Relaxed crystal structures

CsInCl3 (Fm-3m), relaxed in r2SCAN:
{"group": "Fm-3m", "cell": {"a": 11.014}, "sites": [["Cs", "8c", 0.25, 0.25, 0.25], ["In", "4a", 0, 0, 0], ["In", "4b", 0.5, 0.5, 0.5], ["Cl", "24e", 0.2697, 0, 0]]}

Cs2YInCl6 (Fm-3m), relaxed in r2SCAN:
{"group": "Fm-3m", "cell": {"a": 11.306}, "sites": [["Cs", "8c", 0.25, 0.25, 0.25], ["In", "4a", 0, 0, 0], ["Y", "4b", 0.5, 0.5, 0.5], ["Cl", "24e", 0.2676, 0, 0]]}

Cs2LuInCl6 (Fm-3m), relaxed in r2SCAN:
{"group": "Fm-3m", "cell": {"a": 11.204}, "sites": [["Cs", "8c", 0.25, 0.25, 0.25], ["In", "4a", 0, 0, 0], ["Lu", "4b", 0.5, 0.5, 0.5], ["Cl", "24e", 0.2701, 0, 0]]}
